Relaxed structures: Ima2 Ca2Ga2O5(010) on Pnma NaMgF3(001)

1 cell of Ca2Ga2O5(010) on 2 of NaMgF3(001), with [001] along [100]; the film is strained by +3.6% and +1.8% in the plane and −2.2% along its normal. The learned potential PET-MAD placed the film on the substrate, for up to three pairs of terminations. DFT then relaxed up to 6 Å on each side of the interface, with the rest of the substrate held and the rest of the film rigid, and the same atoms of each slab alone.

The interface (28 Ca, 84 F, 28 Ga, 28 Mg, 28 Na and 70 O atoms), relaxed in r2SCAN+rVV10:
266
Lattice="5.4421 0 0 0 15.1051 0 0 0 50.4" pbc="T T F"
F 1.721 0.077 6.734
F 1.722 3.705 6.736
F 1.721 7.629 6.734
F 1.722 11.258 6.736
F 5.167 5.665 7.06
F 5.167 13.218 7.06
Na 2.756 5.667 7.239
Na 2.756 13.22 7.239
Na 2.773 1.891 7.505
Na 2.773 9.444 7.505
F 5.143 1.89 7.654
Mg 0.093 3.841 7.686
Mg 0.093 7.49 7.686
F 5.143 9.443 7.654
Mg 0.093 11.394 7.686
Mg 0.093 15.043 7.686
F 3.807 4.049 8.643
F 3.809 7.284 8.645
F 3.807 11.602 8.643
F 3.809 14.837 8.645
F 0.989 4.088 9.356
F 0.989 7.242 9.355
F 0.989 11.641 9.356
F 0.989 14.795 9.355
F 2.502 1.889 9.759
F 2.502 9.441 9.759
Mg 2.701 0.003 10.275
Mg 2.701 3.776 10.274
Na 5.118 5.665 10.277
Mg 2.701 7.555 10.275
Mg 2.701 11.328 10.274
Na 5.118 13.218 10.277
Na 0.245 1.887 10.351
Na 0.245 9.44 10.351
F 2.881 5.666 10.762
F 2.881 13.218 10.762
F 4.317 0.378 11.353
F 4.317 3.399 11.351
F 4.317 7.931 11.353
F 4.317 10.951 11.351
F 1.62 0.381 11.898
F 1.62 3.396 11.898
F 1.62 7.933 11.898
F 1.62 10.948 11.898
F 0.173 5.664 12.437
F 0.173 13.217 12.437
Mg 0 0 12.946
Na 3.017 1.888 12.872
Mg 0 3.776 12.946
Mg 0 7.553 12.946
Na 3.017 9.441 12.872
Mg 0 11.329 12.946
Na 2.425 5.664 13.02
Na 2.425 13.217 13.02
F 5.269 1.888 13.455
F 5.269 9.441 13.455
F 3.822 4.157 13.995
F 3.822 7.172 13.995
F 3.822 11.71 13.995
F 3.822 14.724 13.995
F 1.101 4.157 14.532
F 1.101 7.172 14.532
F 1.101 11.71 14.532
F 1.101 14.724 14.532
F 2.548 1.888 15.071
F 2.548 9.441 15.071
Na 5.146 5.664 15.506
Na 5.146 13.217 15.506
Mg 2.721 0 15.581
Mg 2.721 3.776 15.581
Mg 2.721 7.553 15.581
Mg 2.721 11.329 15.581
Na 0.296 1.888 15.655
Na 0.296 9.441 15.655
F 2.894 5.664 16.09
F 2.894 13.217 16.09
F 4.341 0.381 16.629
F 4.341 3.396 16.629
F 4.341 7.933 16.629
F 4.341 10.948 16.629
F 1.62 0.381 17.167
F 1.62 3.396 17.167
F 1.62 7.933 17.167
F 1.62 10.948 17.167
F 0.173 5.664 17.706
F 0.173 13.217 17.706
Na 3.017 1.888 18.141
Na 3.017 9.441 18.141
Mg 0 0 18.215
Mg 0 3.776 18.215
Mg 0 7.553 18.215
Mg 0 11.329 18.215
Na 2.425 5.664 18.289
Na 2.425 13.217 18.289
F 5.269 1.888 18.724
F 5.269 9.441 18.724
F 3.803 4.142 19.242
F 3.797 14.744 19.229
F 3.83 7.217 19.294
F 3.831 11.663 19.294
F 1.098 4.177 19.771
F 1.085 7.236 19.849
F 1.085 11.64 19.845
F 1.093 14.705 19.767
F 2.454 1.892 20.344
F 2.588 9.442 20.452
Na 5.122 5.588 20.703
Na 5.11 13.278 20.661
Mg 2.67 0.016 20.837
Mg 2.674 3.767 20.85
Mg 2.748 7.566 20.898
Mg 2.745 11.318 20.903
Na 0.235 1.903 20.989
Na 0.246 9.452 20.985
F 2.867 5.676 21.242
F 2.864 13.212 21.221
F 4.277 0.404 21.838
F 4.276 3.38 21.864
F 4.351 7.945 22.14
F 4.34 10.935 22.142
F 1.537 0.321 22.46
F 1.534 3.456 22.47
F 1.705 7.85 22.566
F 1.69 11.049 22.568
F 5.317 13.325 22.8
F 5.327 5.552 22.855
Na 2.987 1.901 23.245
Na 2.783 5.728 23.385
Na 2.763 13.176 23.359
Na 3.097 9.458 23.483
Mg 5.368 3.765 23.647
Mg 0.181 7.282 23.623
Mg 0.171 11.631 23.644
Mg 5.346 15.095 23.577
F 5.185 1.866 23.847
F 3.51 3.93 24.336
F 0.192 9.453 24.295
F 3.496 14.972 24.308
F 4.114 6.894 24.826
F 4.093 12.061 24.8
O 1.295 6.196 25.018
O 1.288 12.768 24.987
O 0.407 3.526 25.744
O 0.321 0.142 25.795
O 3.25 9.481 25.814
Ga 5.023 9.5 26.162
Ga 5.307 1.878 26.342
Ca 2.531 4.092 26.251
Ga 0.073 6.018 26.349
Ga 0.099 13.17 26.303
Ca 2.577 14.866 26.252
Ca 2.579 11.494 26.431
Ca 2.594 7.488 26.451
O 3.439 1.909 26.806
O 0.275 11.022 26.833
O 0.243 7.951 26.862
O 4.023 5.573 27.37
O 4.036 13.399 27.385
O 1.313 5.55 27.776
O 1.341 13.441 27.769
O 0.714 1.903 28.142
Ga 2.583 1.923 28.509
O 2.968 7.814 28.736
O 2.976 11.16 28.725
Ca 5.424 4.01 29.021
Ga 2.799 5.749 28.963
Ca 0.06 7.345 29.02
Ca 0.049 11.638 28.955
Ga 2.805 13.217 28.968
Ca 5.431 14.943 29.056
O 2.982 3.574 29.233
O 3.006 0.297 29.261
Ga 2.561 9.492 29.35
O 0.691 9.492 29.648
O 4.22 5.824 30.279
O 4.217 13.137 30.286
O 1.516 5.898 30.395
O 1.509 13.076 30.386
O 3.404 9.484 31.031
O 0.276 0.295 31.328
O 0.271 3.57 31.327
Ga 5.294 9.484 31.316
Ca 2.76 4.077 31.563
Ca 2.76 14.892 31.563
Ga 0.106 5.707 31.682
Ga 0.106 13.262 31.681
Ca 2.759 7.339 31.799
Ca 2.76 11.631 31.8
Ga 5.294 1.932 32.047
O 0.278 7.848 32.036
O 0.27 11.122 32.036
O 3.404 1.932 32.332
O 4.176 5.523 33.024
O 4.177 13.446 33.025
O 1.454 5.523 33.064
O 1.456 13.447 33.063
O 0.683 1.932 33.756
Ga 2.573 1.932 34.041
O 2.998 7.848 34.053
O 2.992 11.122 34.052
Ca 0.038 7.34 34.288
Ca 0.039 11.63 34.288
Ga 2.827 5.709 34.406
Ga 2.827 13.259 34.406
Ca 0.039 4.078 34.524
Ca 0.038 14.891 34.524
O 2.999 0.296 34.76
O 2.991 3.57 34.761
Ga 2.572 9.484 34.772
O 0.683 9.485 35.056
O 1.456 5.894 35.75
O 1.454 13.075 35.748
O 4.177 5.894 35.787
O 4.176 13.075 35.789
O 3.404 9.484 36.481
O 0.276 0.295 36.778
O 0.271 3.57 36.777
Ga 5.294 9.484 36.766
Ca 2.76 4.077 37.013
Ca 2.76 14.892 37.013
Ga 0.106 5.707 37.131
Ga 0.106 13.262 37.131
Ca 2.759 7.339 37.249
Ca 2.76 11.631 37.249
Ga 5.294 1.932 37.497
O 0.278 7.848 37.485
O 0.27 11.122 37.485
O 3.404 1.932 37.781
O 1.454 5.523 38.514
O 4.176 5.523 38.473
O 1.456 13.447 38.512
O 4.177 13.446 38.474
O 0.661 1.933 39.202
Ga 2.544 1.931 39.483
O 3.075 7.882 39.497
O 3.069 11.1 39.496
Ca 5.437 7.381 39.689
Ca 5.439 11.594 39.687
Ga 2.832 5.645 39.861
Ga 2.831 13.318 39.861
Ca 0.067 4.106 39.997
Ca 0.06 14.869 39.998
O 2.94 0.266 40.177
O 2.928 3.597 40.18
Ga 2.528 9.49 40.211
O 0.628 9.489 40.498
O 1.435 6.107 41.013
O 1.436 12.864 41.017
O 4.146 5.715 41.474
O 4.148 13.254 41.486
O 3.204 9.493 41.961
O 0.417 0.399 42.136
O 0.407 3.493 42.15
Ga 5.124 9.489 42.158
Ga 0.296 5.972 42.514
Ga 0.296 12.993 42.518
Ca 2.602 15.033 42.544
Ga 5.107 1.941 42.603
Ca 2.603 3.945 42.55
Ca 2.878 7.295 42.669
Ca 2.878 11.682 42.692
O 5.267 7.815 42.855
O 5.274 11.153 42.875
O 3.426 1.935 43.158
O 1.657 5.687 43.664
O 1.652 13.295 43.668

The strained slab of Ima2 Ca2Ga2O5(010) alone (28 Ca, 28 Ga and 70 O atoms), relaxed in r2SCAN+rVV10:
126
Lattice="5.4421 0 0 0 15.1051 0 0 0 32" pbc="T T F"
O 1.502 13.153 6.738
O 1.627 5.705 6.779
O 3.365 9.5 7.282
O 5.26 3.592 7.643
O 0.149 0.277 7.658
Ca 2.555 14.864 7.694
Ca 2.856 4.111 7.802
Ga 5.044 9.53 7.835
Ga 0.265 5.431 7.913
Ca 2.577 7.482 7.857
Ca 2.541 11.504 7.891
Ga 0.163 13.402 7.918
Ga 5.129 1.899 8.287
O 0.407 8.014 8.277
O 0.282 11.116 8.286
O 3.214 1.872 8.449
O 3.962 13.347 8.826
O 4.101 5.749 8.878
O 1.375 5.387 9.454
O 1.286 13.505 9.464
O 0.615 1.948 9.969
Ga 2.508 1.911 10.198
O 2.933 7.828 10.237
O 2.929 11.144 10.239
Ca 0.064 7.324 10.405
Ca 0.071 11.643 10.486
Ga 2.795 13.218 10.546
Ga 2.815 5.819 10.564
Ca 5.416 4.03 10.734
Ca 5.408 14.944 10.716
O 3.007 0.281 10.897
O 3.065 3.525 10.883
Ga 2.546 9.488 10.937
O 0.664 9.479 11.217
O 4.238 5.87 11.843
O 4.237 13.11 11.834
O 1.527 5.91 12.004
O 1.531 13.056 12.015
O 3.404 9.485 12.632
O 0.276 0.296 12.928
O 0.27 3.57 12.928
Ga 5.293 9.485 12.917
Ca 2.76 4.078 13.163
Ca 2.759 14.893 13.163
Ga 0.106 5.707 13.282
Ga 0.106 13.262 13.282
Ca 2.759 7.339 13.399
Ca 2.76 11.631 13.4
Ga 5.293 1.932 13.647
O 0.277 7.849 13.636
O 0.27 11.123 13.636
O 3.404 1.933 13.932
O 4.175 5.524 14.624
O 4.176 13.447 14.625
O 1.454 5.523 14.664
O 1.456 13.447 14.663
O 0.683 1.932 15.356
Ga 2.572 1.932 15.641
O 2.997 7.848 15.653
O 2.991 11.123 15.652
Ca 0.038 7.34 15.888
Ca 0.038 11.63 15.888
Ga 2.827 5.71 16.006
Ga 2.827 13.26 16.006
Ca 0.039 4.079 16.125
Ca 0.038 14.892 16.124
O 2.998 0.296 16.36
O 2.991 3.571 16.361
Ga 2.572 9.485 16.372
O 0.683 9.485 16.657
O 1.455 5.894 17.35
O 1.454 13.076 17.349
O 4.177 5.895 17.388
O 4.175 13.076 17.389
O 3.404 9.485 18.081
O 0.276 0.296 18.378
O 0.27 3.57 18.377
Ga 5.293 9.485 18.366
Ca 2.76 4.078 18.613
Ca 2.759 14.893 18.613
Ga 0.106 5.707 18.731
Ga 0.106 13.262 18.731
Ca 2.759 7.339 18.849
Ca 2.76 11.631 18.849
Ga 5.293 1.932 19.097
O 0.277 7.849 19.085
O 0.27 11.123 19.085
O 3.404 1.933 19.381
O 1.454 5.523 20.114
O 4.175 5.524 20.073
O 1.456 13.447 20.112
O 4.176 13.447 20.075
O 0.66 1.933 20.802
Ga 2.543 1.931 21.083
O 3.074 7.883 21.097
O 3.069 11.101 21.096
Ca 5.436 7.382 21.289
Ca 5.439 11.594 21.287
Ga 2.831 5.645 21.461
Ga 2.831 13.318 21.461
Ca 0.066 4.107 21.598
Ca 0.06 14.869 21.598
O 2.939 0.267 21.777
O 2.927 3.598 21.78
Ga 2.528 9.49 21.812
O 0.627 9.489 22.098
O 1.434 6.108 22.613
O 1.435 12.864 22.617
O 4.145 5.715 23.074
O 4.147 13.255 23.086
O 3.203 9.494 23.561
O 0.416 0.4 23.736
O 0.406 3.493 23.75
Ga 5.124 9.489 23.758
Ga 0.296 5.973 24.114
Ga 0.296 12.994 24.119
Ca 2.601 15.034 24.144
Ga 5.107 1.941 24.203
Ca 2.602 3.945 24.151
Ca 2.877 7.296 24.269
Ca 2.878 11.682 24.292
O 5.267 7.816 24.455
O 5.274 11.153 24.475
O 3.425 1.936 24.758
O 1.656 5.688 25.265
O 1.652 13.295 25.269
